Relaxed surfaces of BaSn2 (P-3m1)

Miller indices refer to the conventional cell with roughly a = 4.7 Å, c = 5.5 Å. A slab's termination, or an adsorbate's site, needn't be the most stable one. Unless it was free, the lattice is the bulk crystal's, which may come from another functional.

A (01-11) slab (5 Ba and 10 Sn atoms), relaxed in r2SCAN+rVV10:
15
Lattice="4.685 0 0 -2.3425 6.8824 0 0 0 29.3244" pbc="T T F"
Sn 2.343 2.409 7.771
Ba 2.343 6.63 8.123
Sn 0 3.983 8.334
Sn 0 4.914 11.182
Ba 2.343 2.312 11.353
Sn 2.343 6.607 11.629
Sn 0 0.48 14.476
Ba 0 4.784 14.662
Sn 2.343 2.205 14.849
Sn 2.343 2.96 17.695
Ba 0 0.373 17.972
Sn 0 4.654 18.142
Sn 0 5.585 20.99
Ba 2.343 2.938 21.201
Sn 0 0.277 21.554

A (12-33) slab (10 Ba and 20 Sn atoms), relaxed in r2SCAN+rVV10:
30
Lattice="7.2701 0 0 1.5096 12.3032 0 0 0 26.7717" pbc="T T F"
Sn 3.089 1.411 8.074
Ba 8.336 12.259 8.258
Sn 4.677 10.967 8.378
Sn 5.343 2.947 9.086
Ba 1.34 4.291 9.179
Sn 4.624 5.705 9.235
Sn 6.933 7.167 10.164
Ba 2.915 8.513 10.443
Sn 6.19 9.948 10.626
Sn 8.534 11.403 11.569
Ba 2.951 0.581 11.651
Sn 6.211 1.906 11.752
Sn 1.278 3.477 12.574
Ba 4.551 4.8 12.725
Sn 7.714 6.25 12.913
Sn 2.853 7.618 13.859
Ba 6.017 9.068 14.046
Sn 2.019 10.391 14.198
Sn 4.356 11.962 15.02
Ba 6.107 0.983 15.12
Sn 2.033 2.464 15.203
Sn 4.377 3.92 16.145
Ba 7.652 5.355 16.329
Sn 3.634 6.701 16.608
Sn 5.943 8.163 17.537
Ba 1.957 9.577 17.593
Sn 5.224 10.921 17.686
Sn 5.89 2.901 18.394
Ba 2.231 1.609 18.514
Sn 5.968 0.154 18.698

A (21-33) slab (10 Ba and 20 Sn atoms), relaxed in r2SCAN+rVV10:
30
Lattice="7.2701 0 0 -1.5096 12.3032 0 0 0 27.5593" pbc="T T F"
Sn 1.096 10.007 8.424
Ba 4.633 8.699 8.616
Sn 1.119 7.261 8.83
Sn 0.707 1.961 9.154
Ba 4.497 0.61 9.659
Sn 6.099 6.047 10.162
Sn -0.531 11.598 10.158
Ba 2.802 4.79 10.669
Sn -0.426 3.489 11.354
Sn 4.519 10.398 11.597
Ba 1.259 9.076 12.056
Sn 5.318 7.733 12.523
Sn 4.47 2.367 12.632
Ba 1.263 1.073 13.201
Sn 2.92 6.532 13.726
Sn 3.795 12.133 13.834
Ba -0.309 5.288 14.358
Sn 3.754 3.994 14.927
Sn 1.397 10.931 15.037
Ba 5.456 9.589 15.503
Sn 2.196 8.266 15.963
Sn 1.38 2.872 16.206
Ba 5.422 1.572 16.891
Sn 2.125 0.315 17.397
Sn -0.025 7.066 17.401
Ba 3.727 5.751 17.901
Sn 0.247 4.4 18.405
Sn 5.595 11.404 18.73
Ba 2.081 9.965 18.943
Sn 5.619 8.658 19.136

A (10-11) slab (5 Ba and 10 Sn atoms), relaxed in r2SCAN+rVV10:
15
Lattice="4.685 0 0 2.3425 6.8824 0 0 0 30.6791" pbc="T T F"
Sn 2.343 1.636 8.009
Ba 4.685 4.713 8.76
Sn 4.685 1.101 9.603
Sn 2.343 5.555 11.199
Ba 2.343 2.135 12.037
Sn 4.685 5.601 12.948
Sn 4.685 3.07 14.455
Ba 2.343 6.589 15.34
Sn 2.343 3.225 16.224
Sn 2.343 0.694 17.732
Ba 4.685 4.16 18.643
Sn 4.685 0.741 19.48
Sn 2.343 5.194 21.076
Ba 2.343 1.582 21.92
Sn 4.685 4.659 22.671

A (11-22) slab (9 Ba and 18 Sn atoms), relaxed in r2SCAN+rVV10:
27
Lattice="7.2701 0 0 0 8.1147 0 0 0 30.8704" pbc="T T F"
Sn 2.492 5.45 8.289
Ba 6.118 4.151 8.395
Sn 2.629 2.691 8.501
Sn 0.318 1.348 9.63
Ba 4.335 0.012 10.01
Sn 1.016 6.748 10.392
Sn 5.973 5.425 11.563
Ba 2.761 4.056 11.886
Sn 6.829 2.689 12.202
Sn 4.44 1.351 13.249
Ba 1.246 0.001 13.614
Sn 5.304 6.782 14.052
Sn 2.917 5.419 15.087
Ba 6.992 4.057 15.435
Sn 3.798 2.696 15.783
Sn 1.41 1.333 16.819
Ba 5.469 8.113 17.256
Sn 2.275 6.764 17.622
Sn 7.156 5.426 18.668
Ba 3.954 4.058 18.985
Sn 0.742 2.69 19.307
Sn 5.699 1.367 20.479
Ba 2.38 8.103 20.86
Sn 6.396 6.767 21.24
Sn 4.086 5.424 22.369
Ba 0.596 3.963 22.475
Sn 4.223 2.665 22.581

A (21-31) slab (10 Ba and 20 Sn atoms), relaxed in r2SCAN+rVV10:
30
Lattice="7.2701 0 0 -0.2778 9.8324 0 0 0 29.9032" pbc="T T F"
Sn 3.602 9.456 7.9
Ba 4.398 3.307 8.387
Sn 5.055 7.107 8.421
Sn 0.591 2.746 9.22
Ba 1.269 6.66 9.562
Sn 2.447 0.722 10.139
Sn 4.48 5.761 10.902
Ba 5.899 0.007 11.095
Sn 6.771 4.089 11.573
Sn 1.446 8.886 12.378
Ba 2.728 3.231 12.674
Sn 3.841 7.428 13.171
Sn 5.949 2.346 13.793
Ba 7.004 6.448 14.191
Sn 1.028 0.805 14.617
Sn 2.945 5.594 15.286
Ba 3.961 9.783 15.713
Sn 5.295 4.053 16.11
Sn -0.146 8.803 16.732
Ba 1.245 3.168 17.229
Sn 2.249 7.345 17.525
Sn 4.472 2.309 18.331
Ba 5.344 6.391 18.809
Sn 6.764 0.637 19.001
Sn 1.526 5.677 19.764
Ba 2.426 9.571 20.341
Sn 3.382 3.652 20.683
Ba 6.845 3.091 21.516
Sn 5.91 9.124 21.482
Sn 0.093 6.775 22.003

A (11-20) slab (7 Ba and 14 Sn atoms), relaxed in r2SCAN+rVV10:
21
Lattice="5.5592 0 0 0 8.1147 0 0 0 29.8551" pbc="T T F"
Sn 2.89 2.644 7.679
Sn 2.669 5.471 7.679
Ba 0 0 7.824
Ba 0 4.057 10.019
Sn 2.367 1.395 10.223
Sn 3.192 6.72 10.223
Ba 0 0 12.535
Sn 3.374 2.722 12.59
Sn 2.185 5.392 12.59
Sn 2.228 1.36 14.928
Ba 0 4.057 14.928
Sn 3.332 6.755 14.928
Ba 0 0 17.32
Sn 3.374 2.722 17.265
Sn 2.185 5.392 17.265
Sn 2.367 1.395 19.632
Sn 3.192 6.72 19.632
Ba 0 4.057 19.836
Ba 0 0 22.031
Sn 2.89 2.644 22.176
Sn 2.669 5.471 22.176

A (12-31) slab (10 Ba and 20 Sn atoms), relaxed in r2SCAN+rVV10:
30
Lattice="7.2701 0 0 0.2778 9.8324 0 0 0 29.2922" pbc="T T F"
Sn 0.546 6.261 7.605
Ba 7.027 0.125 8.062
Sn 6.567 3.784 8.083
Sn 3.6 9.698 9.095
Ba 2.903 3.477 9.335
Sn 2.46 7.078 9.57
Ba 5.865 6.629 10.792
Sn 6.265 3.07 10.855
Sn 5.364 0.306 11.129
Ba 1.503 0.028 12.285
Sn 1.886 6.36 12.328
Sn 1.327 3.501 12.556
Ba 4.563 3.236 13.903
Sn 4.924 9.583 13.903
Sn 4.286 6.725 13.962
Sn 0.521 2.98 15.33
Sn 7.153 0.122 15.389
Ba 0.243 6.469 15.389
Sn 3.479 6.203 16.736
Sn 2.921 3.345 16.964
Ba 3.304 9.676 17.007
Sn 6.713 9.399 18.163
Sn 5.812 6.634 18.437
Ba 6.211 3.076 18.5
Sn 2.347 2.626 19.723
Ba 1.904 6.227 19.957
Sn 1.207 0.006 20.197
Sn 5.509 5.921 21.209
Ba 5.05 9.579 21.23
Sn 4.261 3.444 21.687

A (02-23) slab (20 Ba and 40 Sn atoms), relaxed in r2SCAN+rVV10:
60
Lattice="9.3701 0 0 -2.3425 16.4857 0 0 0 29.482" pbc="T T F"
Ba 7.029 15.764 8.139
Sn 2.344 11.908 8.542
Sn 7.026 12.033 8.585
Sn 0.094 13.615 8.736
Sn 4.59 13.619 8.737
Ba -0.02 9.516 9.355
Ba 4.704 9.509 9.355
Sn 0.004 5.395 9.773
Sn 4.68 5.425 9.76
Sn 2.337 7.04 10.099
Sn 7.033 7.02 10.107
Ba 2.363 2.983 10.677
Ba 7.006 2.985 10.673
Sn 4.685 0.458 11.161
Sn 0 0.459 11.332
Sn 0.01 15.189 11.271
Sn 4.675 15.192 11.272
Ba 2.344 12.677 12.084
Ba 7.026 12.686 12.054
Sn 7.033 8.446 12.736
Sn 2.337 8.45 12.733
Sn -0.003 10.206 12.782
Sn 4.687 10.199 12.78
Ba 0.001 5.927 13.33
Ba 4.684 5.946 13.322
Sn 4.685 1.683 13.912
Sn 0 1.72 13.99
Sn 2.357 3.458 14.087
Sn 7.012 3.456 14.085
Ba 0.005 15.732 14.74
Ba 4.681 15.733 14.742
Sn 0.015 11.523 15.397
Sn 4.67 11.521 15.395
Sn 7.027 13.258 15.492
Sn 2.343 13.295 15.57
Ba 2.343 9.033 16.16
Ba 7.027 9.051 16.152
Sn 2.34 4.78 16.702
Sn 7.03 4.772 16.7
Sn -0.005 6.532 16.746
Sn 4.69 6.529 16.749
Ba 0.001 2.292 17.428
Ba 4.684 2.302 17.398
Sn 7.027 14.519 18.15
Sn 0.01 16.273 18.21
Sn 4.675 16.275 18.211
Sn 2.343 14.52 18.321
Ba 0.021 11.993 18.809
Ba 4.664 11.996 18.805
Sn 4.691 7.939 19.383
Sn -0.005 7.959 19.375
Sn 2.347 9.553 19.722
Sn 7.023 9.584 19.709
Ba 2.324 5.47 20.127
Ba 7.047 5.463 20.127
Sn 2.437 1.36 20.745
Sn 6.933 1.363 20.746
Sn 0.002 2.945 20.897
Sn 4.683 3.071 20.94
Ba 7.026 15.7 21.343

A (21-32) slab (20 Ba and 40 Sn atoms), relaxed in r2SCAN+rVV10:
60
Lattice="10.8951 0 0 1.6439 14.447 0 0 0 29.2274" pbc="T T F"
Ba 0.076 0.234 8.146
Sn 8.535 5.803 8.279
Sn 9.344 13.112 8.398
Sn 10.46 3.804 8.744
Sn 11.449 11.368 8.967
Ba 7.944 9.45 9.139
Sn 3.347 0.299 9.347
Ba 6.934 2.178 9.282
Sn 4.384 7.727 9.483
Sn 6.425 5.896 10.203
Ba 2.839 4.15 10.388
Sn 7.301 13.335 10.381
Ba 3.782 11.38 10.477
Sn 10.967 9.07 10.661
Sn 10.016 1.984 10.946
Sn 1.724 0.933 11.726
Sn 2.578 8.076 11.709
Ba 9.759 5.909 11.81
Ba 10.519 13.221 12.004
Sn 6.873 11.013 12.071
Sn 5.952 3.866 12.197
Sn 9.45 10.031 13.047
Sn 8.52 2.899 13.234
Ba 5.738 7.869 13.175
Ba 4.829 0.759 13.262
Sn 1.967 5.779 13.436
Sn 2.794 13.024 13.43
Sn 5.403 12.032 14.367
Sn 4.516 4.873 14.526
Ba 0.804 2.673 14.64
Ba 1.662 9.881 14.587
Sn 8.844 7.682 14.701
Sn 7.958 0.522 14.861
Sn 11.394 6.775 15.791
Sn 12.211 13.977 15.798
Sn 4.841 9.656 15.993
Ba 8.532 11.796 15.966
Ba 7.623 4.685 16.053
Sn 3.91 2.524 16.18
Sn 7.409 8.689 17.03
Sn 6.488 1.541 17.157
Ba 4.486 13.781 17.223
Ba 3.602 6.646 17.418
Sn 10.783 4.478 17.518
Sn 11.637 11.622 17.501
Sn 3.345 10.57 18.281
Sn 2.394 3.484 18.567
Ba 9.579 1.174 18.75
Ba 10.522 8.405 18.84
Sn 7.703 13.666 18.847
Sn 6.936 6.659 19.024
Sn 8.977 4.827 19.745
Ba 6.427 10.376 19.945
Sn 10.014 12.256 19.881
Ba 5.417 3.104 20.089
Sn 1.912 1.186 20.261
Sn 2.901 8.751 20.483
Sn 5.66 13.889 20.829
Sn 4.826 6.751 20.949
Ba 2.39 12.321 21.082

A (11-23) slab (20 Ba and 40 Sn atoms), relaxed in r2SCAN+rVV10:
60
Lattice="9.8364 0 0 3.1419 14.7845 0 0 0 30.3332" pbc="T T F"
Ba 0.61 0.43 8.156
Sn 2.947 2.922 8.7
Sn 9.56 10.298 8.851
Sn 4.19 0.403 8.957
Sn 10.665 7.772 8.958
Ba 3.247 10.301 9.44
Ba 6.5 3.082 9.525
Sn 8.825 5.63 9.495
Sn 5.663 12.869 9.548
Sn 10.529 3.373 10.476
Sn 7.273 10.686 10.58
Ba 3.153 5.896 10.784
Ba 9.63 13.27 10.805
Sn 5.592 8.348 10.927
Sn 8.859 1.056 11.09
Sn 3.945 13.643 11.918
Sn 7.306 6.255 11.985
Ba 3.15 1.452 12.25
Ba 9.653 8.795 12.323
Sn 12.019 11.381 12.537
Sn 5.521 4.031 12.624
Sn 3.95 9.171 13.317
Sn 7.256 1.805 13.428
Ba 9.617 4.384 13.702
Ba 6.254 11.774 13.758
Sn 2.187 6.915 14.001
Sn 8.633 14.308 13.983
Sn 3.924 4.75 14.939
Sn 10.412 12.134 14.864
Ba 6.271 7.31 15.169
Ba 12.786 14.68 15.164
Sn 2.154 2.457 15.394
Sn 8.645 9.857 15.469
Sn 3.892 0.292 16.332
Sn 10.424 7.683 16.351
Ba 6.298 2.822 16.631
Ba 2.966 10.217 16.575
Sn 8.658 5.401 16.905
Sn 5.271 12.82 17.016
Sn 10.394 3.175 17.709
Sn 7.038 10.61 17.797
Ba 9.404 13.195 18.01
Ba 2.928 5.754 18.083
Sn 8.609 0.951 18.348
Sn 5.275 8.348 18.415
Sn 7.055 6.151 19.244
Sn 3.629 13.643 19.406
Ba 2.926 1.31 19.549
Ba 9.427 8.721 19.529
Sn 11.784 11.305 19.753
Sn 5.386 3.833 19.857
Sn 7.09 1.576 20.838
Ba 9.414 4.124 20.808
Sn 3.557 9.122 20.785
Ba 5.973 11.689 20.893
Sn 1.888 6.803 21.377
Sn 8.391 14.219 21.375
Sn 9.497 11.693 21.482
Sn 3.132 4.285 21.633
Ba 5.468 6.776 22.177

A (12-32) slab (20 Ba and 40 Sn atoms), relaxed in r2SCAN+rVV10:
60
Lattice="10.8951 0 0 -1.6439 14.447 0 0 0 29.2274" pbc="T T F"
Ba 10.764 0.318 8.1
Sn 2.379 5.837 8.379
Sn 1.497 13.25 8.491
Sn 0.512 3.771 8.652
Sn -0.546 11.381 8.811
Ba 2.803 9.467 9.202
Ba 3.886 2.215 9.322
Sn 7.265 0.681 9.67
Sn 6.226 7.969 9.811
Sn 3.967 12.739 9.878
Sn 4.758 5.537 9.973
Ba 8.059 4.111 10.434
Ba 7.121 11.296 10.483
Sn 8.754 7.463 11.122
Sn 9.602 0.196 11.312
Sn 0.381 2.586 11.29
Sn -0.534 9.887 11.28
Ba 1.08 6.041 11.833
Ba 0.324 13.278 11.95
Sn 2.014 9.333 12.604
Sn 2.902 2.07 12.661
Sn 4.283 4.633 12.718
Sn 3.448 11.892 12.701
Ba 6.088 0.733 13.152
Ba 5.193 7.949 13.217
Sn 6.933 4.049 13.844
Sn 6.081 11.257 13.817
Sn 8.368 6.585 13.991
Sn 7.533 13.788 14.03
Ba 10.092 2.674 14.612
Ba 9.233 9.881 14.616
Sn 0.062 5.969 15.236
Sn -0.748 13.213 15.197
Sn 2.348 1.298 15.411
Sn 1.496 8.506 15.384
Ba 3.236 4.605 16.01
Ba 2.341 11.821 16.076
Sn 4.981 0.662 16.527
Sn 4.146 7.922 16.51
Sn 6.415 3.221 16.623
Sn 5.527 10.485 16.567
Ba 6.462 13.723 17.277
Ba 7.349 6.514 17.395
Sn 8.963 2.667 17.948
Sn 8.048 9.968 17.938
Sn -1.172 12.359 17.915
Sn -0.325 5.091 18.106
Ba 1.308 1.258 18.744
Ba 0.37 8.444 18.794
Sn 3.672 7.017 19.255
Sn 2.819 14.262 19.349
Sn 2.203 4.586 19.417
Sn 1.165 11.873 19.558
Ba 4.543 10.34 19.906
Ba 5.626 3.088 20.026
Sn 8.976 1.173 20.417
Sn 7.917 8.783 20.575
Sn 5.288 13.752 20.736
Sn 6.05 6.717 20.849
Ba 8.561 12.236 21.127
